Relaxed surfaces of Ag3Sn (Pmmn)

Miller indices refer to the conventional cell with roughly a = 4.8 Å, b = 6.0 Å, c = 5.2 Å. A slab's termination, or an adsorbate's site, needn't be the most stable one. Unless it was free, the lattice is the bulk crystal's, which may come from another functional.

A (001) slab with H added as an adsorbate (Ag24HSn8), relaxed in RPBE with the first 16 atoms held:
33
Lattice="4.9556 6.1739 0 -4.9556 6.1739 0 0 0 23.2229" pbc="T T F"
Sn 1.239 1.543 6.02
Sn 1.239 7.717 6.02
Ag -3.717 4.63 6.212
Ag 1.239 4.63 6.212
Ag -1.239 3.044 6.774
Ag -1.239 6.217 6.774
Ag 3.717 6.217 6.774
Ag -1.239 9.218 6.774
Ag 1.239 3.032 8.665
Ag -3.717 6.229 8.665
Ag 1.239 6.229 8.665
Ag 1.239 9.206 8.665
Sn -1.239 4.63 9.351
Sn 3.717 4.63 9.351
Ag -1.239 1.543 9.464
Ag -1.239 7.717 9.464
Ag -3.717 4.642 11.316
Ag 1.239 4.618 11.316
Sn 1.222 1.543 11.358
Sn 1.224 7.717 11.398
Ag -1.243 3.125 12.032
Ag -1.257 6.134 12.028
Ag 3.712 6.136 12.032
Ag -1.257 9.301 12.028
Ag 1.102 6.138 14.021
Ag 1.102 9.297 14.021
Ag 1.129 3.143 14.088
Ag -3.827 6.118 14.088
Ag 3.55 7.717 14.507
Sn -1.346 4.589 14.62
Sn 3.609 4.671 14.62
Ag -1.341 7.717 14.553
H -3.239 7.717 14.956

A (001) slab with H added as an adsorbate (Ag24HSn8), relaxed in RPBE with the first 16 atoms held:
33
Lattice="4.9556 6.1739 0 -4.9556 6.1739 0 0 0 23.2229" pbc="T T F"
Sn 1.239 1.543 6.02
Sn 1.239 7.717 6.02
Ag -3.717 4.63 6.212
Ag 1.239 4.63 6.212
Ag -1.239 3.044 6.774
Ag -1.239 6.217 6.774
Ag 3.717 6.217 6.774
Ag -1.239 9.218 6.774
Ag 1.239 3.032 8.665
Ag -3.717 6.229 8.665
Ag 1.239 6.229 8.665
Ag 1.239 9.206 8.665
Sn -1.239 4.63 9.351
Sn 3.717 4.63 9.351
Ag -1.239 1.543 9.464
Ag -1.239 7.717 9.464
Ag 1.239 4.636 11.314
Ag 1.239 10.798 11.315
Sn 1.239 1.543 11.383
Sn 1.239 7.717 11.351
Ag -1.244 3.124 12.037
Ag -1.234 6.136 12.036
Ag 3.712 6.136 12.036
Ag -1.234 9.298 12.037
Ag 1.239 3.08 14.038
Ag 1.239 6.062 14.046
Ag -3.717 6.178 14.036
Ag 1.239 9.368 14.05
Ag -1.202 7.716 14.538
Ag 3.68 7.716 14.538
Sn -1.239 4.63 14.627
Sn 3.717 4.63 14.627
H 1.239 7.714 14.913

A (001) slab with H added as an adsorbate (Ag24HSn8), relaxed in RPBE with the first 16 atoms held:
33
Lattice="4.9556 6.1739 0 -4.9556 6.1739 0 0 0 23.2229" pbc="T T F"
Sn 1.239 1.543 6.02
Sn 1.239 7.717 6.02
Ag -3.717 4.63 6.212
Ag 1.239 4.63 6.212
Ag -1.239 3.044 6.774
Ag -1.239 6.217 6.774
Ag 3.717 6.217 6.774
Ag -1.239 9.218 6.774
Ag 1.239 3.032 8.665
Ag -3.717 6.229 8.665
Ag 1.239 6.229 8.665
Ag 1.239 9.206 8.665
Sn -1.239 4.63 9.351
Sn 3.717 4.63 9.351
Ag -1.239 1.543 9.464
Ag -1.239 7.717 9.464
Ag -3.713 4.63 11.234
Ag 1.235 4.63 11.234
Sn 1.239 1.543 11.403
Sn 1.239 7.717 11.403
Ag -1.239 3.136 12.062
Ag -1.239 6.124 12.062
Ag 3.717 6.112 12.068
Ag -1.239 9.323 12.068
Ag 1.271 3.155 13.991
Ag -3.749 6.105 13.991
Ag 1.271 6.105 13.991
Ag 1.207 9.329 13.991
Ag -1.239 7.724 14.512
Ag 3.717 7.711 14.512
Sn -1.239 4.63 14.677
Sn 3.717 4.63 14.932
H 3.717 4.63 16.699

A (001) slab with CO added as an adsorbate (Ag24COSn8), relaxed in RPBE with the first 16 atoms held:
34
Lattice="4.9556 6.1739 0 -4.9556 6.1739 0 0 0 23.2229" pbc="T T F"
Sn 1.239 1.543 6.02
Sn 1.239 7.717 6.02
Ag -3.717 4.63 6.212
Ag 1.239 4.63 6.212
Ag -1.239 3.044 6.774
Ag -1.239 6.217 6.774
Ag 3.717 6.217 6.774
Ag -1.239 9.218 6.774
Ag 1.239 3.032 8.665
Ag -3.717 6.229 8.665
Ag 1.239 6.229 8.665
Ag 1.239 9.206 8.665
Sn -1.239 4.63 9.351
Sn 3.717 4.63 9.351
Ag -1.239 1.543 9.464
Ag -1.239 7.717 9.464
Ag -3.716 4.632 11.252
Ag 1.238 4.632 11.252
Sn 1.231 1.545 11.37
Sn 1.247 7.719 11.37
Ag -1.239 3.168 12.01
Ag 3.717 6.095 12.01
Ag -1.239 6.184 12.161
Ag -1.239 9.255 12.16
Ag 1.253 3.134 13.945
Ag -3.702 6.13 13.946
Ag 1.224 6.13 13.946
Ag 1.224 9.308 13.945
Ag -1.239 1.544 14.471
Sn -1.239 4.542 14.659
Sn 3.717 4.721 14.66
Ag -1.239 7.721 14.71
C -1.239 7.702 16.937
O -1.239 7.674 18.081
